Relaxed structures: ScHfNi

The outermost plane of Sc on both faces of a (001) film of ScHfNi was replaced by Si, Ti or Lu. The film has 12 atoms in its cell. They relaxed, at the in-plane lattice that an earlier step gave it.

A (001) film of ScHfNi, about 8 Å thick (on the ordered crystal's own axes), relaxed in PBEsol:
12
Lattice="6.3774 0 0 0 4.444 0 0 0 19.5042" pbc="T T F"
Sc 3.313 3.333 6.519
Hf 0.839 1.111 7.231
Ni 4.756 1.111 7.345
Ni 1.591 3.333 8.392
Hf 5.414 3.333 8.547
Sc 3.218 1.111 9.194
Sc 0.03 1.111 10.311
Hf 2.225 3.333 10.957
Ni 4.78 3.333 11.112
Ni 1.568 1.111 12.159
Hf 4.028 1.111 12.273
Sc 0.125 3.333 12.985

A (001) film of ScHfNi, about 8 Å thick (on the ordered crystal's own axes), with Si for the outermost Sc, relaxed in PBEsol:
12
Lattice="6.3774 0 0 0 4.444 0 0 0 19.4655" pbc="T T F"
Si 3.089 3.333 7.005
Hf 1.382 1.111 7.193
Ni 4.296 1.111 7.238
Hf 5.438 3.333 8.257
Ni 1.529 3.333 8.716
Sc 3.398 1.111 9.403
Sc 0.209 1.111 10.062
Ni 4.718 3.333 10.75
Hf 2.25 3.333 11.208
Ni 1.107 1.111 12.228
Hf 4.571 1.111 12.272
Si 6.277 3.333 12.46

A (001) film of ScHfNi, about 8 Å thick (on the ordered crystal's own axes), with Ti for the outermost Sc, spin-polarized, relaxed in PBEsol:
12
Lattice="6.3774 0 0 0 4.444 0 0 0 19.4655" pbc="T T F"
Ti 3.267 3.333 6.816
Hf 0.89 1.111 7.162
Ni 4.722 1.111 7.286
Ni 1.573 3.333 8.449
Hf 5.43 3.333 8.488
Sc 3.249 1.111 9.182
Sc 0.06 1.111 10.283
Hf 2.242 3.333 10.978
Ni 4.762 3.333 11.017
Ni 1.533 1.111 12.179
Hf 4.079 1.111 12.304
Ti 0.078 3.333 12.649

A (001) film of ScHfNi, about 8 Å thick (on the ordered crystal's own axes), with Lu for the outermost Sc, relaxed in PBEsol:
12
Lattice="6.3774 0 0 0 4.444 0 0 0 19.4655" pbc="T T F"
Lu 3.305 3.333 6.349
Hf 0.849 1.111 7.218
Ni 4.764 1.111 7.309
Ni 1.581 3.333 8.393
Hf 5.415 3.333 8.503
Sc 3.219 1.111 9.181
Sc 0.03 1.111 10.285
Hf 2.226 3.333 10.962
Ni 4.769 3.333 11.073
Ni 1.575 1.111 12.156
Hf 4.038 1.111 12.247
Lu 0.116 3.333 13.116
